Relaxed point defects in Tl3NdSe3 (P21/m)

Each is one defect in a periodic cell, named by the atoms that it adds and removes. Nearby atoms may have rearranged, and its site needn't be the most stable one. Unless it was free, the lattice is the bulk crystal's, which may come from another functional.

Nd in place of one Se atom (Nd9Se23Tl24, charge -4, atomic moments summing to 0.4 μB), loosely relaxed in r2SCAN+rVV10:
56
Lattice="8.861 -8.5824 -0.4417 -8.861 -8.5824 0.4417 -7.4553 0 -11.7196" pbc="T T T"
Nd -11.287 -8.166 -11.281
Tl -1.025 -9.946 -10.589
Tl -8.402 -9.644 -10.508
Tl -5.157 -9.476 -10.458
Tl -4.717 -4.753 -10.484
Se -2.905 -7.388 -10.363
Tl -4.502 -14.701 -10.204
Se -3.349 -11.803 -10.248
Tl -9.611 -13.815 -10.103
Se -11.32 -11.054 -9.815
Tl -14.03 -9.667 -9.801
Tl -9.899 -5.352 -9.84
Tl 1.678 -7.585 -7.882
Tl -7.214 -11.756 -7.719
Tl -7.266 -7.422 -7.649
Nd -2.699 -7.494 -7.481
Se -0.649 -5.378 -7.485
Tl -7.209 -3.233 -7.482
Nd -2.798 -11.796 -7.409
Se -0.749 -9.702 -7.403
Nd -2.543 -3.147 -7.372
Se -4.772 -14.042 -7.262
Se -4.826 -9.592 -7.323
Se -4.654 -5.252 -7.298
Se -4.681 -1.108 -7.185
Nd -11.521 -7.562 -6.91
Se -9.594 -5.31 -6.797
Se -9.42 -9.574 -6.661
Se 2.018 -7.599 -4.752
Se 2.085 -11.855 -4.595
Nd 4.064 -9.717 -4.648
Se -6.915 -11.833 -4.458
Se -2.801 -7.59 -4.498
Se -6.879 -7.407 -4.463
Se -2.802 -16.056 -4.398
Se -2.901 -11.764 -4.431
Nd -4.951 -9.627 -4.383
Se -2.704 -3.258 -4.413
Nd -4.907 -13.943 -4.304
Nd -4.766 -5.395 -4.299
Tl -0.387 -13.858 -4.201
Tl -0.39 -9.695 -4.227
Tl -0.357 -5.52 -4.217
Tl -9.155 -9.593 -3.71
Se 4.458 -9.843 -1.791
Se 4.085 -5.245 -1.84
Tl 1.589 -3.433 -1.787
Tl 6.226 -7.433 -1.619
Se -5.233 -9.757 -1.485
Tl 2.165 -7.519 -1.525
Tl -7.08 -7.261 -1.398
Tl 2.31 -12.033 -1.252
Se -4.414 -5.717 -1.341
Tl -2.227 -3.507 -1.267
Tl -2.586 -11.536 -1.149
Tl -1.009 -7.027 -0.792

Nd in place of one Tl atom (Nd9Se24Tl23, charge +2), loosely relaxed in r2SCAN+rVV10:
56
Lattice="8.861 -8.5824 -0.4417 -8.861 -8.5824 0.4417 -7.4553 0 -11.7196" pbc="T T T"
Tl -4.705 -13.946 -10.67
Tl -4.774 -9.712 -10.5
Tl -0.567 -9.631 -10.472
Tl -4.783 -5.317 -10.497
Se -2.592 -11.808 -10.256
Se -2.69 -7.51 -10.29
Tl -13.574 -9.646 -10.232
Tl -9.443 -13.959 -10.039
Tl -9.352 -9.624 -9.855
Se -11.48 -11.791 -9.814
Se -11.49 -7.506 -9.821
Tl -9.339 -5.395 -9.845
Tl -7.1 -11.682 -7.544
Tl -7.106 -7.512 -7.502
Nd 1.773 -7.508 -7.456
Tl -7.09 -3.34 -7.543
Nd -2.59 -11.799 -7.374
Nd -2.614 -7.513 -7.384
Nd -2.589 -3.232 -7.378
Se -4.871 -14.05 -7.333
Se -4.602 -9.659 -7.345
Se -0.444 -9.576 -7.349
Se -0.449 -5.45 -7.348
Se -4.606 -5.371 -7.341
Se -4.875 -0.965 -7.333
Nd -11.506 -7.514 -6.915
Se -9.526 -9.643 -6.805
Se -9.523 -5.38 -6.796
Se 2.023 -11.816 -4.942
Nd 4.064 -9.713 -4.732
Se 2.021 -7.506 -4.734
Se -6.838 -11.785 -4.501
Se -6.85 -7.506 -4.493
Se -2.809 -16.091 -4.393
Se -2.767 -11.791 -4.424
Nd -4.837 -9.634 -4.378
Se -2.75 -7.509 -4.416
Nd -4.833 -5.379 -4.374
Se -2.766 -3.221 -4.427
Nd -4.796 -13.883 -4.289
Tl -0.34 -13.969 -4.194
Tl -0.37 -9.691 -4.189
Tl -0.37 -5.328 -4.187
Tl -9.2 -9.63 -3.759
Tl 1.878 -11.824 -1.916
Se 4.016 -9.664 -1.861
Se 4.019 -5.343 -1.857
Tl 1.868 -3.203 -1.918
Tl 6.149 -7.504 -1.696
Tl 1.944 -7.506 -1.613
Se -4.837 -9.653 -1.472
Tl -6.97 -7.51 -1.471
Se -4.828 -5.368 -1.469
Tl -2.706 -11.771 -1.21
Tl -2.708 -7.515 -1.196
Tl -2.712 -3.233 -1.208

Tl in place of one Se atom (Nd8Se23Tl25, charge +1, atomic moments summing to 0.7 μB), relaxed in r2SCAN+rVV10:
56
Lattice="8.861 -8.5824 -0.4417 -8.861 -8.5824 0.4417 -7.4553 0 -11.7196" pbc="T T T"
Tl -4.829 -13.691 -10.529
Tl -4.74 -9.614 -10.511
Tl -4.697 -5.503 -10.481
Se -2.582 -11.695 -10.266
Tl -12.274 -8.223 -10.262
Se -2.516 -7.522 -10.273
Tl -0.384 -9.65 -10.225
Tl -5.553 -1.975 -10.162
Tl -9.867 -5.589 -10.036
Tl -9.382 -13.816 -9.857
Se -11.585 -11.747 -9.834
Tl -9.355 -9.706 -9.842
Tl 1.773 -7.435 -7.982
Tl -7.049 -11.734 -7.512
Tl -7.041 -7.511 -7.543
Se -4.616 -13.93 -7.354
Nd -2.532 -7.484 -7.372
Tl -7.146 -3.327 -7.437
Nd -2.595 -3.19 -7.352
Se -4.67 -1.015 -7.391
Nd -2.563 -11.774 -7.344
Se -4.6 -9.621 -7.303
Se -4.617 -5.36 -7.314
Se -0.564 -5.288 -7.264
Se -0.535 -9.651 -7.212
Se -9.473 -5.408 -6.974
Se -9.454 -9.614 -6.84
Nd -11.478 -7.504 -6.776
Se 2.033 -11.823 -4.883
Se 2.021 -7.452 -4.937
Nd 3.978 -9.643 -4.818
Se -6.783 -7.485 -4.486
Se -2.776 -16.084 -4.406
Nd -4.83 -13.888 -4.363
Se -2.738 -11.777 -4.374
Se -6.785 -11.719 -4.399
Nd -4.755 -9.599 -4.352
Se -2.695 -7.46 -4.411
Se -2.779 -3.153 -4.393
Tl -0.314 -13.952 -4.307
Nd -4.78 -5.339 -4.344
Tl -0.283 -9.646 -4.178
Tl -0.289 -5.266 -4.225
Tl -9.163 -9.632 -3.779
Se 3.977 -9.631 -1.92
Tl 1.903 -7.437 -1.904
Se 4.103 -5.345 -1.899
Tl 1.965 -11.857 -1.839
Tl 2.086 -3.13 -1.81
Tl 6.159 -7.551 -1.564
Tl -6.97 -7.474 -1.454
Se -4.666 -9.485 -1.372
Tl -2.393 -7.444 -1.434
Se -4.707 -5.416 -1.397
Tl -2.643 -11.789 -1.184
Tl -2.69 -3.129 -1.207

Tl in place of one Se atom (Nd8Se23Tl25, charge +3), loosely relaxed in r2SCAN+rVV10:
56
Lattice="8.861 -8.5824 -0.4417 -8.861 -8.5824 0.4417 -7.4553 0 -11.7196" pbc="T T T"
Tl -4.678 -13.568 -10.765
Tl -13.517 -10.071 -10.286
Tl -4.841 -9.902 -10.282
Tl -0.506 -9.447 -10.332
Se -2.915 -7.5 -10.271
Tl -4.814 -5.079 -10.283
Se -2.435 -11.736 -10.211
Tl -9.487 -5.542 -9.854
Tl -9.336 -14.17 -9.841
Se -11.231 -11.862 -9.765
Tl -9.459 -9.441 -9.82
Se -11.906 -7.512 -9.722
Tl -5.992 -16.112 -9.03
Tl -7.1 -11.786 -7.561
Tl -7.092 -3.231 -7.58
Tl -7.074 -7.512 -7.451
Nd -2.69 -7.516 -7.353
Se -4.703 -13.929 -7.276
Nd -2.525 -11.81 -7.329
Se -4.621 -5.307 -7.254
Nd -2.5 -3.224 -7.33
Se -4.666 -1.114 -7.277
Se -4.628 -9.714 -7.249
Se -0.521 -9.554 -7.247
Se -0.513 -5.485 -7.183
Se -9.44 -9.608 -6.769
Nd -11.464 -7.507 -6.8
Se -9.442 -5.404 -6.797
Tl 1.427 -7.53 -6.266
Se 2.002 -11.804 -4.967
Nd 4.143 -9.854 -4.787
Se -6.861 -11.797 -4.513
Se -6.841 -7.512 -4.367
Se -2.944 -16.089 -4.327
Nd -4.723 -13.748 -4.337
Se -2.696 -11.749 -4.329
Nd -4.859 -9.625 -4.3
Se -2.766 -7.512 -4.35
Nd -4.861 -5.396 -4.313
Se -2.696 -3.275 -4.329
Tl -0.324 -14.016 -4.179
Tl -0.431 -9.715 -4.094
Tl -0.446 -5.311 -4.042
Tl -9.187 -9.59 -3.714
Tl 1.771 -11.807 -1.955
Tl 1.764 -3.217 -1.951
Se 3.783 -9.589 -1.946
Se 3.84 -5.38 -1.925
Tl 5.974 -7.505 -1.612
Se -4.805 -9.735 -1.393
Se -4.787 -5.283 -1.405
Tl -6.867 -7.509 -1.29
Tl -2.748 -7.517 -1.176
Tl -2.715 -11.967 -1.077
Tl -2.773 -3.004 -1.081
Tl 2.043 -7.473 -0.847

Tl in place of one Se atom (Nd8Se23Tl25, charge -1), relaxed in r2SCAN+rVV10:
56
Lattice="8.861 -8.5824 -0.4417 -8.861 -8.5824 0.4417 -7.4553 0 -11.7196" pbc="T T T"
Tl -4.739 -9.631 -10.552
Tl -4.643 -13.779 -10.508
Tl -4.752 -5.494 -10.478
Se -2.525 -11.581 -10.276
Se -2.477 -7.504 -10.288
Tl -5.496 -1.794 -10.293
Tl -0.304 -9.649 -10.233
Tl -12.126 -8.18 -10.192
Tl -9.807 -5.575 -10.001
Tl -9.312 -13.738 -9.857
Se -11.612 -11.849 -9.856
Tl -9.359 -9.763 -9.815
Tl 1.76 -7.411 -8.013
Tl -7.099 -11.66 -7.555
Tl -7.109 -7.513 -7.521
Tl -7.146 -3.356 -7.503
Se -4.681 -13.862 -7.367
Nd -2.574 -11.764 -7.362
Nd -2.532 -7.478 -7.396
Nd -2.636 -3.191 -7.39
Se -4.738 -1.063 -7.399
Se -4.598 -9.603 -7.311
Se -4.633 -5.386 -7.323
Se -0.572 -5.265 -7.257
Se -0.538 -9.644 -7.202
Nd -11.566 -7.491 -7.008
Se -9.506 -5.407 -6.936
Se -9.513 -9.609 -6.799
Se 2.004 -11.84 -4.855
Nd 3.946 -9.637 -4.861
Se 1.979 -7.441 -4.94
Se -2.829 -16.096 -4.535
Se -6.792 -7.498 -4.459
Nd -4.835 -13.905 -4.413
Se -2.745 -11.791 -4.381
Se -6.78 -11.692 -4.362
Nd -4.738 -9.585 -4.357
Se -2.684 -7.439 -4.419
Nd -4.803 -5.341 -4.353
Se -2.813 -3.145 -4.42
Tl -0.349 -14.014 -4.299
Tl -0.298 -9.674 -4.173
Tl -0.316 -5.221 -4.226
Tl -9.213 -9.591 -3.772
Se 3.924 -9.632 -1.945
Tl 1.852 -7.453 -1.904
Se 4.039 -5.369 -1.938
Tl 1.938 -11.938 -1.778
Tl 2.078 -3.092 -1.821
Tl 6.094 -7.559 -1.584
Se -4.573 -9.509 -1.398
Tl -2.375 -7.42 -1.375
Se -4.681 -5.403 -1.426
Tl -6.883 -7.571 -1.266
Tl -2.66 -11.86 -1.154
Tl -2.699 -3.124 -1.16

Tl in place of one Se atom (Nd8Se23Tl25, charge -3), relaxed in r2SCAN+rVV10:
56
Lattice="8.861 -8.5824 -0.4417 -8.861 -8.5824 0.4417 -7.4553 0 -11.7196" pbc="T T T"
Tl -4.944 -9.653 -10.568
Tl -4.396 -14.274 -10.507
Tl -5.006 -5.442 -10.513
Tl -0.574 -9.769 -10.373
Se -2.811 -11.723 -10.285
Se -2.768 -7.529 -10.298
Tl -10.567 -7.558 -10.231
Tl -13.303 -9.41 -10.07
Tl -8.996 -4.977 -10.044
Tl -9.44 -13.887 -9.892
Tl -9.12 -10.289 -9.908
Se -11.747 -11.966 -9.839
Tl 1.704 -7.481 -7.974
Tl -7.239 -7.487 -7.615
Tl -7.12 -3.165 -7.564
Tl -7.117 -11.83 -7.447
Nd -2.661 -11.78 -7.385
Se -0.653 -9.637 -7.37
Nd -2.683 -7.5 -7.396
Nd -2.693 -3.214 -7.375
Se -4.662 -13.971 -7.314
Se -4.731 -9.64 -7.309
Se -4.743 -5.366 -7.305
Se -0.67 -5.339 -7.299
Se -4.672 -1.003 -7.33
Nd -11.429 -7.479 -6.923
Se -9.494 -9.679 -6.828
Se -9.469 -5.292 -6.775
Se 1.972 -11.758 -4.885
Se 1.952 -7.477 -4.896
Nd 3.964 -9.629 -4.79
Se -6.898 -7.514 -4.451
Se -2.806 -16.079 -4.428
Se -2.816 -11.775 -4.395
Se -2.824 -7.465 -4.412
Se -2.849 -3.208 -4.393
Nd -4.871 -13.924 -4.342
Se -6.87 -11.788 -4.331
Nd -4.86 -9.623 -4.329
Nd -4.906 -5.345 -4.316
Tl -0.355 -13.896 -4.217
Tl -0.412 -9.619 -4.194
Tl -0.416 -5.34 -4.134
Tl -9.245 -9.665 -3.767
Se 3.941 -9.644 -1.884
Se 4.014 -5.345 -1.885
Tl 1.762 -11.812 -1.828
Tl 1.747 -7.449 -1.811
Tl 1.999 -3.058 -1.681
Tl 6.05 -7.549 -1.512
Se -4.725 -9.555 -1.434
Tl -6.973 -7.508 -1.424
Se -4.986 -5.332 -1.435
Tl -2.721 -11.79 -1.224
Tl -1.666 -7.992 -1.174
Tl -2.794 -3.287 -1.134

Tl in place of one Se atom (Nd8Se23Tl25, charge +2, atomic moments summing to 0.3 μB), relaxed in r2SCAN+rVV10:
56
Lattice="8.861 -8.5824 -0.4417 -8.861 -8.5824 0.4417 -7.4553 0 -11.7196" pbc="T T T"
Tl -4.722 -13.87 -10.545
Tl -4.745 -9.539 -10.532
Tl -4.607 -5.436 -10.541
Se -2.655 -11.76 -10.296
Tl -12.383 -8.682 -10.311
Se -2.504 -7.493 -10.283
Tl -0.439 -9.676 -10.224
Tl -9.666 -5.514 -10.005
Tl -5.753 -2.256 -9.998
Tl -9.333 -13.84 -9.868
Se -11.479 -11.589 -9.851
Tl -9.092 -9.695 -9.801
Tl 1.743 -7.452 -7.966
Tl -7.023 -7.438 -7.552
Tl -7.029 -11.752 -7.501
Se -4.638 -13.946 -7.373
Nd -2.605 -11.763 -7.371
Nd -2.546 -7.451 -7.372
Se -4.685 -1.015 -7.391
Se -4.625 -9.59 -7.344
Se -4.612 -5.299 -7.335
Se -0.569 -5.273 -7.285
Tl -7.22 -3.306 -7.263
Nd -2.574 -3.145 -7.336
Se -0.576 -9.644 -7.219
Se -9.502 -5.388 -6.957
Se -9.445 -9.556 -6.863
Nd -11.495 -7.497 -6.723
Se 2.005 -7.449 -4.927
Se 2.02 -11.813 -4.772
Nd 3.968 -9.628 -4.793
Se -6.813 -11.713 -4.463
Se -6.794 -7.445 -4.516
Se -2.793 -16.066 -4.373
Nd -4.856 -13.876 -4.362
Se -2.768 -11.766 -4.412
Nd -4.785 -9.583 -4.4
Se -2.709 -7.452 -4.419
Se -2.775 -3.126 -4.391
Tl -0.342 -13.929 -4.272
Nd -4.769 -5.323 -4.342
Tl -0.318 -9.624 -4.165
Tl -0.311 -5.266 -4.232
Tl -9.163 -9.609 -3.779
Se 3.995 -9.605 -1.897
Tl 1.907 -7.412 -1.905
Se 4.122 -5.316 -1.906
Tl 2.014 -11.843 -1.764
Tl 2.045 -3.151 -1.845
Tl 6.191 -7.533 -1.576
Tl -6.947 -7.444 -1.524
Se -4.704 -9.538 -1.449
Tl -2.435 -7.497 -1.424
Se -4.667 -5.421 -1.39
Tl -2.61 -11.773 -1.262
Tl -2.667 -3.111 -1.218

Tl in place of one Se atom (Nd8Se23Tl25, charge -2, atomic moments summing to 0.3 μB), relaxed in r2SCAN+rVV10:
56
Lattice="8.861 -8.5824 -0.4417 -8.861 -8.5824 0.4417 -7.4553 0 -11.7196" pbc="T T T"
Tl -4.79 -9.562 -10.59
Tl -4.713 -13.864 -10.512
Tl -4.852 -5.49 -10.476
Se -2.648 -11.609 -10.317
Tl -0.366 -9.703 -10.341
Se -2.49 -7.481 -10.32
Tl -5.756 -1.898 -10.289
Tl -12.223 -8.402 -10.197
Tl -10.031 -5.667 -10.081
Tl -9.324 -13.712 -9.898
Se -11.691 -11.814 -9.868
Tl -9.351 -9.792 -9.811
Tl 1.739 -7.457 -8.025
Tl -7.128 -11.668 -7.535
Tl -7.118 -7.494 -7.486
Tl -7.154 -3.335 -7.475
Nd -2.604 -11.765 -7.41
Nd -2.539 -7.478 -7.44
Nd -2.639 -3.186 -7.402
Se -4.728 -1.046 -7.401
Se -4.699 -13.873 -7.342
Se -0.554 -9.653 -7.26
Se -4.623 -9.59 -7.31
Se -4.638 -5.378 -7.308
Se -0.577 -5.262 -7.282
Nd -11.553 -7.484 -7.018
Se -9.52 -5.382 -6.982
Se -9.509 -9.605 -6.79
Se 2.004 -7.459 -4.927
Se 2.038 -11.827 -4.813
Nd 3.986 -9.638 -4.837
Se -2.804 -16.07 -4.549
Se -2.676 -7.442 -4.462
Nd -4.833 -13.895 -4.382
Se -2.739 -11.786 -4.421
Nd -4.735 -9.586 -4.352
Se -6.775 -7.489 -4.421
Se -2.778 -3.149 -4.424
Tl -0.326 -13.978 -4.341
Se -6.777 -11.687 -4.316
Nd -4.778 -5.329 -4.322
Tl -0.281 -9.663 -4.2
Tl -0.291 -5.239 -4.23
Tl -9.179 -9.585 -3.748
Se 4.018 -9.625 -1.932
Tl 1.915 -7.451 -1.851
Se 4.075 -5.347 -1.923
Tl 2.007 -11.915 -1.704
Tl 6.181 -7.511 -1.558
Se -4.459 -9.446 -1.425
Tl -2.21 -7.383 -1.434
Se -4.612 -5.426 -1.403
Tl -6.679 -11.555 -1.289
Tl -6.898 -7.547 -1.185
Tl -2.622 -11.832 -1.117
Tl -2.596 -3.151 -1.093

Tl in place of one Nd atom (Nd15Se48Tl49, charge -2), relaxed in r2SCAN+rVV10:
112
Lattice="-7.4553 8.5824 -11.7196 -7.4553 -8.5824 -11.7196 -17.7219 0 0.8834" pbc="T T T"
Tl -16.8 -1.075 -21.546
Se -18.93 1.07 -21.549
Tl -25.668 -1.067 -21.08
Tl -14.419 1.071 -19.258
Se -12.212 -1.225 -19.05
Tl -23.539 1.064 -18.768
Nd -18.908 -3.22 -18.621
Se -20.981 -1.079 -18.622
Nd -18.923 1.07 -18.628
Se -16.902 -1.066 -18.53
Se -16.905 3.211 -18.53
Nd -27.784 -3.211 -18.187
Tl -27.751 1.069 -18.18
Se -25.655 -1.261 -18.086
Se -25.651 3.397 -18.098
Se -14.316 -3.224 -16.182
Se -14.294 1.073 -16.214
Se -10.241 -3.234 -16.098
Nd -12.27 -1.058 -16.119
Nd -12.266 3.202 -16.118
Se -10.248 1.071 -15.925
Se -23.147 -3.239 -15.762
Se -23.167 1.069 -15.754
Se -19.089 -3.206 -15.662
Nd -21.166 -1.081 -15.666
Se -19.109 1.073 -15.669
Nd -21.169 3.223 -15.667
Se -19.094 5.35 -15.663
Tl -16.677 -5.361 -15.479
Tl -16.654 -1.063 -15.502
Tl -16.655 3.216 -15.502
Tl -25.524 -5.36 -15.056
Tl -25.564 -1.065 -15.086
Tl -25.563 3.207 -15.095
Se -12.291 -5.369 -13.183
Tl -14.418 -3.222 -13.158
Se -12.304 -1.095 -13.168
Tl -14.378 1.075 -13.172
Se -12.302 3.24 -13.167
Tl -14.415 5.372 -13.158
Tl -10.171 -7.509 -12.931
Tl -10.172 -3.211 -12.928
Tl -10.152 1.072 -12.922
Tl -10.17 5.356 -12.927
Se -21.12 -5.352 -12.756
Tl -23.251 -3.238 -12.729
Se -21.152 -1.071 -12.746
Tl -23.281 1.072 -12.729
Se -21.153 3.214 -12.746
Tl -23.258 5.38 -12.73
Tl -19.022 -3.224 -12.454
Tl -19.041 1.072 -12.479
Tl -19.028 5.369 -12.455
Tl -18.98 -7.516 -12.414
Tl -13.603 -5.364 -10.071
Tl -13.6 -1.08 -10.074
Tl -13.597 3.222 -10.074
Tl -13.601 7.503 -10.068
Tl -9.346 -5.371 -9.827
Se -11.472 -3.226 -9.822
Tl -9.371 -1.063 -9.827
Se -11.506 1.07 -9.804
Tl -9.368 3.198 -9.827
Se -11.469 5.366 -9.821
Se -20.275 -7.519 -9.584
Tl -22.42 -5.432 -9.576
Tl -22.462 -1.089 -9.636
Tl -22.463 3.223 -9.636
Tl -22.427 7.564 -9.581
Tl -18.213 -5.391 -9.37
Se -20.341 -3.214 -9.39
Tl -18.216 -1.084 -9.394
Se -20.343 1.068 -9.384
Tl -18.221 3.219 -9.396
Se -20.345 5.351 -9.39
Tl -7.052 -3.214 -7.554
Tl -7.054 5.351 -7.554
Tl -7.091 1.065 -7.519
Se -4.753 -5.215 -7.327
Se -4.669 -1.054 -7.341
Se -4.674 3.192 -7.341
Tl -15.988 -3.202 -7.135
Tl -15.944 1.07 -7.07
Tl -15.989 5.339 -7.128
Se -13.528 -5.367 -6.904
Nd -11.459 -3.22 -6.902
Se -13.498 -1.071 -6.897
Nd -11.462 1.07 -6.891
Se -13.494 3.215 -6.895
Se -9.465 -1.071 -6.785
Se -9.462 3.209 -6.787
Nd -20.324 -3.232 -6.466
Nd -20.336 1.071 -6.463
Se -18.314 -1.048 -6.367
Se -18.316 3.191 -6.368
Se -6.858 -3.217 -4.462
Se -6.86 1.069 -4.471
Nd -4.852 -1.08 -4.386
Se -2.793 1.072 -4.382
Nd -4.856 3.221 -4.387
Se -15.695 -3.203 -4.046
Nd -13.689 -1.074 -3.95
Se -15.695 1.073 -4.028
Se -11.646 1.071 -3.947
Nd -13.685 3.216 -3.947
Tl -9.223 -1.076 -3.759
Se -20.502 -3.205 -3.493
Tl -18.067 -1.072 -3.335
Se -4.832 -1.069 -1.462
Tl -6.954 1.073 -1.436
Se -13.674 -1.088 -1.04
Tl -15.752 1.077 -0.964

One Tl vacancy (Nd16Se48Tl47, charge -1), relaxed in r2SCAN+rVV10:
111
Lattice="-7.4553 8.5824 -11.7196 -7.4553 -8.5824 -11.7196 -17.7219 0 0.8834" pbc="T T T"
Tl -16.803 -1.093 -21.57
Se -18.912 1.073 -21.545
Tl -25.672 -1.076 -21.12
Se -27.79 1.071 -21.104
Tl -14.528 1.074 -19.277
Tl -23.399 1.069 -18.797
Nd -18.914 -3.222 -18.629
Se -20.973 -1.072 -18.623
Nd -18.904 1.072 -18.627
Se -16.911 -1.079 -18.53
Se -16.912 3.226 -18.527
Nd -27.781 -3.214 -18.18
Se -29.832 -1.08 -18.183
Nd -27.79 1.072 -18.179
Se -25.769 -1.07 -18.088
Se -25.769 3.214 -18.087
Se -14.308 1.075 -16.328
Se -14.307 -3.222 -16.208
Nd -12.325 -1.049 -16.075
Nd -12.32 3.194 -16.071
Se -23.168 -3.213 -15.765
Se -23.168 1.072 -15.759
Se -19.099 -3.214 -15.664
Nd -21.152 -1.07 -15.664
Se -19.1 1.075 -15.665
Nd -21.154 3.217 -15.664
Se -19.101 5.361 -15.663
Tl -16.668 -5.351 -15.486
Tl -16.583 -0.996 -15.474
Tl -16.582 3.149 -15.473
Se -27.968 -3.212 -15.23
Se -27.964 1.071 -15.225
Se -27.964 5.36 -15.23
Tl -25.545 -5.349 -15.047
Tl -25.553 -1.069 -15.042
Tl -25.553 3.218 -15.041
Se -12.289 -5.385 -13.189
Tl -14.387 -3.199 -13.166
Se -12.279 -1.104 -13.185
Se -12.257 3.249 -13.182
Tl -14.368 5.342 -13.157
Tl -10.155 -7.503 -12.919
Tl -10.177 -3.188 -12.93
Tl -10.236 1.064 -12.916
Tl -10.163 5.338 -12.932
Se -21.15 -5.364 -12.742
Tl -23.267 -3.22 -12.727
Se -21.15 -1.07 -12.741
Tl -23.271 1.076 -12.728
Se -21.153 3.221 -12.742
Tl -23.27 5.375 -12.729
Tl -19.03 -7.508 -12.482
Tl -19.028 -3.219 -12.493
Tl -19.037 1.077 -12.485
Tl -19.029 5.368 -12.494
Tl -13.558 -1.01 -10.232
Tl -13.553 3.147 -10.228
Tl -13.582 -5.363 -10.098
Tl -13.579 7.507 -10.097
Tl -9.333 -1.105 -9.852
Tl -9.338 3.237 -9.858
Tl -9.345 -5.349 -9.845
Se -11.487 -3.212 -9.823
Se -11.409 1.066 -9.81
Se -11.486 5.353 -9.823
Tl -22.462 -5.369 -9.627
Tl -22.455 -1.081 -9.639
Tl -22.455 3.226 -9.64
Tl -22.462 7.513 -9.629
Tl -18.217 -5.368 -9.4
Se -20.332 -3.222 -9.386
Tl -18.222 -1.077 -9.404
Se -20.343 1.072 -9.388
Tl -18.222 3.217 -9.402
Se -20.332 5.365 -9.386
Tl -7.085 -3.233 -7.517
Tl -7.09 1.068 -7.521
Tl -7.086 5.371 -7.525
Tl -15.935 -3.215 -7.09
Tl -15.931 1.071 -7.096
Tl -15.935 5.356 -7.088
Se -13.52 -5.366 -6.904
Nd -11.462 -3.216 -6.908
Se -13.518 -1.067 -6.912
Nd -11.455 1.072 -6.899
Se -13.516 3.211 -6.913
Se -9.449 -1.076 -6.804
Se -9.448 3.219 -6.807
Se -22.374 -5.358 -6.461
Nd -20.323 -3.224 -6.459
Se -22.375 -1.072 -6.461
Nd -20.317 1.073 -6.467
Se -22.377 3.215 -6.463
Se -18.311 -1.073 -6.373
Se -18.312 3.22 -6.373
Se -6.847 -3.217 -4.48
Se -6.845 1.071 -4.489
Nd -4.836 -1.075 -4.378
Nd -4.839 3.221 -4.381
Se -15.715 -3.224 -4.046
Se -15.716 1.074 -4.047
Nd -13.705 3.223 -3.95
Nd -13.707 -1.076 -3.95
Se -11.65 1.073 -3.94
Tl -9.211 -1.084 -3.763
Se -20.5 1.075 -3.509
Tl -18.09 -1.078 -3.327
Se -4.824 -1.048 -1.467
Tl -6.955 1.073 -1.45
Se -13.696 -1.068 -1.023
Tl -15.815 1.077 -1.012
